Relaxed structures from a DFT study of NbP (I41md)

They can include metastable forms and reference structures, such as a clean host or a free molecule. Learned potentials proposed many of the starting structures, and made any amorphous part.

A crystal (NbP), relaxed in rev-vdW-DF2:
{"group": "I4_1md", "cell": {"a": 3.343, "c": 11.394}, "sites": [["Nb", "4a", 0, 0, 0.2501], ["P", "4a", 0, 0, 0.8325]]}
